Relaxed structures from a DFT study of these cases:
- rutile TiO2 with 2 B for Ti and 1 O vacancy in 12 formula units; lowest arrangement found, stress-free
- anatase TiO2 with 2 B for Ti and 1 O vacancy in 12 formula units; lowest arrangement found, stress-free
- α-PbO2-type TiO2 with 2 B for Ti and 1 O vacancy in 12 formula units; lowest arrangement found, stress-free

They can include metastable forms, forms that only their symmetry keeps from distorting, and reference structures, such as a clean host or a free molecule. Many lattices were held, and may come from another functional. Learned potentials proposed many of the starting structures, and made any amorphous part.

A crystal, started in the rutile structure (2 B, 23 O and 10 Ti atoms), loosely relaxed in PBEsol with the lattice free:
35
Lattice="4.5728 4.6338 -0.0494 4.573 -4.6341 -0.0269 0.0736 0.0219 -8.797" pbc="T T T"
Ti 4.62 -4.488 -8.785
O 3.293 -1.407 -8.778
O 7.735 -1.343 -8.821
O 5.993 -3.14 -8.718
O 5.489 3.732 -7.357
Ti 2.447 -2.161 -7.311
O 5.498 -0.685 -7.263
O 8.299 0.911 -7.34
O 3.896 0.985 -7.262
Ti 2.519 2.351 -7.284
B 5.082 0.504 -6.691
O 5.89 1.312 -5.932
O 3.1 -1.509 -5.811
O 7.756 -1.396 -5.802
Ti 0.137 0.038 -5.833
O 1.461 1.437 -5.826
Ti 6.863 2.157 -4.464
Ti 6.614 -2.071 -4.389
O 8.262 0.859 -4.421
O 5.501 3.719 -4.432
O 5.275 -0.926 -4.096
O 1.475 1.346 -2.989
O 5.947 1.52 -2.971
O 3.281 -1.465 -2.928
B 4.598 -1.132 -2.911
O 3.229 3.134 -2.946
Ti 4.638 4.508 -2.945
O 5.313 -1.073 -1.704
O 8.268 0.88 -1.551
Ti 2.391 2.172 -1.46
Ti 6.733 2.187 -1.523
O 0.921 -0.885 -1.39
O 3.608 0.905 -1.257
Ti 4.628 -0.148 -0.211
O 5.984 1.335 -0.064

A crystal, started in the rutile structure (2 B, 23 O and 10 Ti atoms), loosely relaxed in PBEsol with the lattice free:
35
Lattice="4.6058 4.5883 -0.026 4.6187 -4.6012 -0.0306 0.0547 -0.0045 -8.8018" pbc="T T T"
Ti 4.612 -4.545 -8.787
O 5.973 -3.119 -8.775
O 7.802 -1.402 -8.796
O 8.319 0.855 -7.353
O 5.532 3.705 -7.361
Ti 2.367 -2.184 -7.339
O 5.494 -0.721 -7.27
O 3.868 0.918 -7.252
Ti 2.494 2.275 -7.287
B 5.079 0.469 -6.689
O 5.901 1.301 -5.983
O 6.017 -3.187 -5.854
Ti 4.625 -4.552 -5.848
O 3.115 -1.527 -5.844
O 7.792 -1.436 -5.828
Ti 6.617 -2.104 -4.4
O 8.302 0.831 -4.42
Ti 6.92 2.264 -4.446
O 5.46 3.629 -4.439
O 5.453 -0.781 -4.11
O 3.014 -1.517 -2.966
O 1.435 1.315 -2.969
O 3.222 3.068 -2.981
B 5.63 -0.112 -2.915
O 5.927 1.213 -2.935
Ti 4.616 4.447 -2.925
O 5.592 -0.829 -1.713
Ti 2.335 -2.299 -1.475
O 8.299 0.836 -1.55
Ti 2.349 2.101 -1.46
O 5.48 3.661 -1.44
O 3.606 0.878 -1.25
Ti 4.727 -0.085 -0.21
O 3.252 -1.462 -0.027
O 5.99 1.346 -0.048

A crystal, started in the rutile structure (2 B, 23 O and 10 Ti atoms), loosely relaxed in PBEsol with the lattice free:
35
Lattice="4.5651 4.5994 0.0696 4.657 -4.6914 -0.0124 -0.0555 -0.0795 -8.7506" pbc="T T T"
O 5.793 -3.203 -8.686
O 3.081 -1.515 -8.728
Ti 6.423 -2.012 -7.255
O 5.167 -0.81 -7.324
O 8.14 0.792 -7.229
Ti 6.775 2.241 -7.236
O 5.289 3.625 -7.248
O 5.922 -3.25 -5.859
O 2.972 -1.545 -5.915
O 7.634 -1.433 -5.826
Ti 4.53 4.543 -5.778
O 5.845 1.152 -5.569
B 4.967 0.414 -4.805
O 3.701 0.866 -4.573
Ti 2.403 -2.396 -4.403
O 0.844 -0.872 -4.414
Ti 2.429 2.103 -4.409
O 8.247 0.82 -4.303
O 5.345 -0.777 -4.144
O 5.982 -3.268 -2.957
B 4.677 -1.109 -2.955
O 3.363 -1.458 -2.932
Ti 9.186 -0.133 -2.861
O 5.928 1.575 -2.876
O 3.178 3.111 -2.898
O 5.372 -1.025 -1.746
O 0.859 -0.834 -1.422
O 8.205 0.826 -1.445
Ti 2.317 2.211 -1.411
Ti 6.673 2.223 -1.413
O 3.503 0.906 -1.148
Ti 4.617 -0.187 -0.272
O 7.62 -1.371 0.035
O 5.855 1.332 0.008
Ti 9.068 0.052 0.053

A crystal, started in the rutile structure (2 B, 23 O and 10 Ti atoms), relaxed in PBEsol with the lattice free:
35
Lattice="4.5486 4.6918 0.0276 4.5145 -4.6586 -0.0166 -0.0104 -0.0424 -8.6974" pbc="T T T"
O 3.28 -1.465 -8.694
Ti 4.446 -0.088 -8.632
O 3.282 3.134 -8.639
Ti 6.789 2.324 -7.54
O 0.926 -0.922 -7.284
O 3.651 0.871 -7.262
O 3.608 -3.763 -7.238
O 5.445 -0.906 -7.192
Ti 2.336 2.344 -7.214
O 5.842 1.432 -5.87
Ti 4.524 -4.632 -5.841
O 1.475 1.317 -5.751
O 3.254 3.192 -5.785
O 3.107 -1.448 -5.74
Ti 4.471 -0.126 -5.662
O 5.512 -0.958 -4.49
Ti 6.661 2.2 -4.544
O 8.127 0.947 -4.354
Ti 6.748 -2.279 -4.332
O 0.925 -0.954 -4.301
O 3.825 0.964 -4.053
O 5.788 -3.113 -2.87
O 3.238 3.205 -2.894
Ti 4.567 4.64 -2.864
B 4.42 1.095 -2.801
O 5.812 1.348 -2.713
O 3.703 0.951 -1.619
O 0.928 -0.685 -1.46
O 7.876 0.767 -1.49
Ti 6.725 -2.292 -1.442
B 6.443 0.758 -1.44
O 5.814 -0.595 -1.32
O 5.953 1.411 -0.192
O 5.854 -3.142 -0.027
Ti 4.577 4.646 -0.018

A crystal, started in the rutile structure (2 B, 23 O and 10 Ti atoms), relaxed in r2SCAN+rVV10 with the lattice free:
35
Lattice="4.5349 4.6827 0.0236 4.5062 -4.6547 -0.0144 -0.0086 -0.0365 -8.7139" pbc="T T T"
Ti 4.431 -0.082 -8.659
O 3.277 3.13 -8.662
Ti 6.782 2.32 -7.555
O 0.934 -0.915 -7.3
O 3.635 0.867 -7.277
O 5.437 -0.9 -7.208
O 8.133 0.918 -7.228
Ti 2.329 2.342 -7.234
O 5.823 1.437 -5.872
Ti 4.517 -4.628 -5.846
O 3.106 -1.448 -5.758
O 1.465 1.325 -5.765
O 3.253 3.185 -5.795
Ti 4.467 -0.129 -5.675
O 5.498 -0.951 -4.483
Ti 6.648 2.197 -4.544
O 8.106 0.942 -4.364
Ti 6.733 -2.271 -4.341
O 0.934 -0.941 -4.305
O 3.806 0.957 -4.057
O 5.77 -3.106 -2.874
Ti 0.027 -0.042 -2.891
O 3.227 3.206 -2.901
B 4.405 1.076 -2.811
O 5.792 1.345 -2.721
O 3.688 0.939 -1.633
O 0.929 -0.695 -1.464
O 7.857 0.772 -1.494
Ti 6.713 -2.284 -1.448
B 6.431 0.762 -1.443
O 5.797 -0.594 -1.327
O 5.931 1.408 -0.196
O 5.838 -3.139 -0.028
O 3.286 -1.43 -0.008
Ti 4.575 4.636 -0.02

A crystal, started in the rutile structure (2 B, 23 O and 10 Ti atoms), relaxed in LDA with the lattice free:
35
Lattice="4.5039 4.6478 0.0255 4.4697 -4.6147 -0.0161 -0.009 -0.0398 -8.6298" pbc="T T T"
Ti 4.393 -0.076 -8.578
O 3.252 3.104 -8.575
Ti 6.726 2.305 -7.474
O 0.923 -0.913 -7.219
O 3.608 0.864 -7.204
O 8.074 0.919 -7.156
Ti 2.292 2.323 -7.159
O 5.393 -0.895 -7.14
Ti 4.474 -4.601 -5.789
O 5.779 1.415 -5.833
O 3.078 -1.442 -5.709
O 1.459 1.306 -5.704
O 3.227 3.166 -5.737
Ti 4.417 -0.115 -5.625
Ti 6.595 2.172 -4.506
O 5.46 -0.935 -4.448
Ti 6.68 -2.251 -4.299
O 0.923 -0.947 -4.269
O 8.045 0.938 -4.313
O 3.783 0.96 -4.03
Ti 0.036 -0.044 -2.861
O 3.218 3.171 -2.866
O 5.731 -3.088 -2.848
B 4.374 1.09 -2.786
O 5.758 1.344 -2.697
O 3.666 0.938 -1.609
O 7.806 0.762 -1.477
Ti 6.663 -2.261 -1.43
O 0.935 -0.688 -1.442
B 6.382 0.762 -1.431
O 5.759 -0.585 -1.318
O 5.889 1.401 -0.193
O 5.791 -3.115 -0.023
O 3.265 -1.419 -0.009
Ti 4.533 4.603 -0.015

A crystal, started in the columbite structure (2 B, 23 O and 10 Ti atoms), loosely relaxed in PBEsol with the lattice free:
35
Lattice="4.4441 -0.0664 -4.8317 4.5156 5.5922 0.1411 4.5344 -5.4811 4.8408" pbc="T T T"
Ti 4.434 0.764 -3.659
Ti 6.903 3.674 -3.549
B 6.964 -1.019 -2.925
O 5.673 -0.576 -2.712
O 10.109 2.184 -2.59
O 5.482 2.349 -2.471
O 7.636 -1.826 -1.983
O 7.937 0.68 -1.882
O 3.462 0.616 -1.843
O 7.648 3.505 -1.69
Ti 9.065 -0.89 -0.992
Ti 6.897 1.787 -0.96
Ti 11.196 1.944 -1.018
Ti 4.243 -0.888 -0.887
O 10.29 -2.05 -0.273
O 5.607 -2.045 -0.276
O 5.485 0.715 -0.236
O 10.034 0.681 -0.233
O 1.137 0.821 -0.212
O 7.775 -3.358 0.433
O 7.936 -0.614 0.541
O 7.83 2.043 0.523
O 3.345 2.233 0.573
O 3.265 -0.657 0.706
O 12.449 -0.495 0.748
Ti 6.671 -1.792 1.25
Ti 4.674 1.104 1.41
Ti 8.978 0.97 1.512
O 5.747 -3.411 2.133
O 9.888 -0.822 2.172
O 5.565 -0.571 2.156
B 9.216 -1.976 2.503
O 7.9 -2.073 2.821
O 7.919 0.943 2.967
Ti 6.802 -3.631 3.723

A crystal, started in the columbite structure (2 B, 23 O and 10 Ti atoms), loosely relaxed in PBEsol with the lattice free:
35
Lattice="4.6132 0.0004 -4.836 4.6186 5.4417 0.0044 4.6473 -5.4612 4.8677" pbc="T T T"
Ti 4.712 0.865 -3.791
Ti 6.915 3.61 -3.538
O 5.681 -0.771 -2.856
O 5.948 2.059 -2.738
O 10.434 2.028 -2.547
O 8.195 0.51 -2.071
O 3.649 0.59 -2.058
O 8.234 -2.104 -1.954
O 7.925 3.314 -1.874
Ti 4.582 -0.852 -1.299
Ti 7.07 1.614 -1.276
Ti 9.473 -0.93 -1.171
B 10.421 1.996 -1.16
O 5.886 -2.231 -0.472
O 10.185 0.844 -0.461
O 5.723 0.582 -0.4
O 10.595 -2.107 -0.321
O 1.299 0.715 -0.333
O 12.846 -0.688 0.206
O 3.664 -0.713 0.438
O 8.25 -0.622 0.411
O 3.545 2.065 0.405
O 7.777 2.088 0.473
O 8.203 -3.301 0.655
Ti 7.112 -1.889 1.118
Ti 4.697 0.844 1.161
Ti 2.596 -1.874 1.515
Ti 9.299 0.851 1.452
O 10.499 -0.55 1.799
O 5.978 -3.383 2.075
O 5.776 -0.681 2.052
O 8.349 0.424 2.937
O 7.969 -1.913 2.956
Ti 7.057 -3.664 3.653
B 8.189 -0.736 3.655

A crystal, started in the columbite structure (2 B, 23 O and 10 Ti atoms), loosely relaxed in PBEsol with the lattice free:
35
Lattice="4.4281 0.0597 -4.8214 4.4925 5.5684 -0.0074 4.5766 -5.6449 5.0261" pbc="T T T"
Ti 6.641 3.717 -3.529
Ti 4.518 0.895 -3.449
O 5.457 -0.651 -2.661
O 5.76 2.081 -2.73
O 7.785 -2.054 -1.875
O 3.392 0.661 -1.94
O 7.751 3.425 -1.878
O 8.026 0.583 -1.639
Ti 9.045 -0.979 -1.157
Ti 6.958 1.828 -1.164
Ti 4.477 -0.896 -0.986
B 11.555 0.995 -0.372
O 1.029 0.559 -0.302
O 5.376 0.886 -0.295
O 5.648 -1.972 -0.197
O 10.223 -2.214 -0.099
O 10.215 0.653 -0.137
O 5.471 3.194 -0.076
B 4.684 2.019 0.047
O 3.366 2.11 0.362
O 3.324 -0.713 0.489
O 7.706 -3.732 0.553
O 8.061 -0.73 0.672
O 12.432 -0.743 0.708
O 7.702 2.033 0.685
Ti 6.791 -1.953 1.278
Ti 2.414 -1.817 1.426
Ti 8.986 0.855 1.352
O 5.674 -3.596 2.26
O 5.748 -0.891 2.269
O 10.031 -0.738 2.319
O 7.877 -2.293 2.99
O 7.827 0.494 3.306
Ti 8.898 -1.051 3.823
Ti 6.667 -3.863 3.85

A crystal, started in the columbite structure (2 B, 23 O and 10 Ti atoms), loosely relaxed in PBEsol with the lattice free:
35
Lattice="4.6337 0.0096 -4.8636 4.6286 5.4473 -0.0158 4.5775 -5.4191 4.8222" pbc="T T T"
Ti 7.044 3.703 -3.771
Ti 4.546 0.952 -3.698
O 5.914 2.082 -2.919
O 5.656 -0.613 -2.835
O 7.904 -1.965 -2.057
O 8.203 0.708 -2.114
O 3.572 0.841 -2.062
O 8.028 3.413 -2.097
Ti 6.906 1.841 -1.358
Ti 4.607 -0.864 -1.256
B 5.76 4.716 -1.297
Ti 9.183 -0.812 -1.186
Ti 11.59 1.823 -1.204
O 10.578 -2.019 -0.592
O 1.097 0.502 -0.559
O 5.923 3.566 -0.587
O 5.65 0.741 -0.463
O 10.28 0.694 -0.467
O 5.758 -1.979 -0.217
O 8.118 -3.32 0.236
O 3.504 -0.578 0.309
O 8.284 -0.584 0.35
O 3.36 2.136 0.257
O 7.913 2.139 0.353
O 12.711 -0.506 0.471
Ti 4.658 1 1.146
B 5.771 -1.911 1.177
Ti 2.312 -1.738 1.227
Ti 9.025 0.855 1.159
O 5.563 -0.731 1.848
O 5.878 -3.117 1.881
O 5.823 2.149 1.966
O 10.348 -0.583 2.157
O 8.054 0.777 2.71
Ti 6.796 -3.609 3.578

A crystal, started in the columbite structure (2 B, 23 O and 10 Ti atoms), relaxed in PBEsol with the lattice free:
35
Lattice="4.6145 -0.0243 -4.803 4.6225 5.4389 0.0345 4.6635 -5.4425 4.8215" pbc="T T T"
Ti 4.598 1.023 -3.717
Ti 6.967 3.551 -3.599
O 5.677 -0.665 -2.79
O 5.874 2.18 -2.8
O 10.409 1.982 -2.389
O 8.126 -2.081 -2.026
O 8.191 0.642 -1.951
O 3.589 0.709 -2.038
O 7.937 3.42 -1.976
Ti 4.604 -0.791 -1.322
Ti 9.18 -0.996 -1.122
Ti 6.959 1.783 -1.104
B 10.405 2.037 -1.014
O 5.772 -2.172 -0.427
O 10.585 -2.075 -0.421
O 5.631 0.636 -0.362
O 5.807 3.366 -0.335
O 10.329 0.864 -0.222
O 8.069 -0.637 0.331
O 12.872 -0.597 0.341
O 3.563 -0.616 0.44
O 3.376 2.101 0.397
O 7.785 2.12 0.443
O 8.148 -3.247 0.5
Ti 7.023 -1.779 1.17
B 10.417 0.827 1.197
Ti 2.467 -1.851 1.289
Ti 4.692 0.804 1.297
O 10.354 -0.419 1.823
O 6.012 -3.487 1.896
O 5.687 -0.632 2.045
O 8.015 -1.938 2.801
Ti 7.02 -3.577 3.651
Ti 9.379 -0.963 3.691
O 5.681 -4.759 4.268

A crystal, started in the columbite structure (2 B, 23 O and 10 Ti atoms), loosely relaxed in r2SCAN+rVV10 with the lattice free:
35
Lattice="4.6102 -0.0218 -4.8051 4.6204 5.4414 0.0338 4.6486 -5.4347 4.8164" pbc="T T T"
Ti 4.6 1.039 -3.715
Ti 6.972 3.568 -3.611
O 5.672 -0.655 -2.79
O 5.866 2.19 -2.798
O 10.404 1.99 -2.392
O 8.118 -2.082 -2.024
O 8.179 0.644 -1.957
O 3.58 0.706 -2.044
O 7.933 3.422 -1.983
Ti 4.597 -0.797 -1.322
Ti 9.165 -0.987 -1.125
Ti 6.948 1.784 -1.105
B 10.399 2.041 -1.02
O 5.76 -2.173 -0.435
O 10.563 -2.07 -0.421
O 5.629 0.634 -0.362
O 5.797 3.368 -0.335
O 10.315 0.874 -0.225
O 8.056 -0.623 0.331
O 12.844 -0.579 0.327
O 3.551 -0.607 0.435
O 3.377 2.109 0.396
O 7.786 2.128 0.437
O 8.127 -3.238 0.483
Ti 7.01 -1.767 1.161
B 10.39 0.842 1.193
Ti 2.465 -1.853 1.295
Ti 4.68 0.814 1.292
O 10.334 -0.401 1.817
O 5.984 -3.479 1.892
O 5.68 -0.624 2.046
O 8.001 -1.939 2.794
Ti 7.001 -3.577 3.638
Ti 9.361 -0.954 3.677
O 5.669 -4.754 4.268

A crystal, started in the columbite structure (2 B, 23 O and 10 Ti atoms), loosely relaxed in LDA with the lattice free:
35
Lattice="4.5662 -0.0298 -4.7642 4.5735 5.3852 0.04 4.614 -5.3835 4.7753" pbc="T T T"
Ti 4.557 1.004 -3.69
Ti 6.894 3.519 -3.566
O 5.616 -0.655 -2.777
O 5.808 2.154 -2.768
O 10.309 1.966 -2.381
O 8.035 -2.068 -1.999
O 3.546 0.699 -2.026
O 7.856 3.377 -1.95
O 8.108 0.632 -1.937
Ti 4.552 -0.784 -1.305
Ti 9.086 -0.977 -1.111
Ti 6.894 1.767 -1.09
B 10.305 2.014 -1.012
O 5.717 -2.15 -0.431
O 10.474 -2.055 -0.414
O 5.578 0.622 -0.362
O 5.748 3.32 -0.319
O 10.219 0.85 -0.225
O 7.99 -0.608 0.334
O 12.73 -0.593 0.335
O 3.526 -0.612 0.435
O 3.347 2.079 0.401
O 7.727 2.093 0.447
O 8.056 -3.208 0.491
Ti 6.939 -1.75 1.15
B 10.292 0.821 1.186
Ti 2.43 -1.85 1.289
Ti 4.629 0.804 1.272
O 10.235 -0.416 1.815
O 5.938 -3.447 1.874
O 5.628 -0.626 2.032
O 7.927 -1.923 2.778
Ti 6.946 -3.529 3.607
Ti 9.284 -0.954 3.649
O 5.621 -4.712 4.22
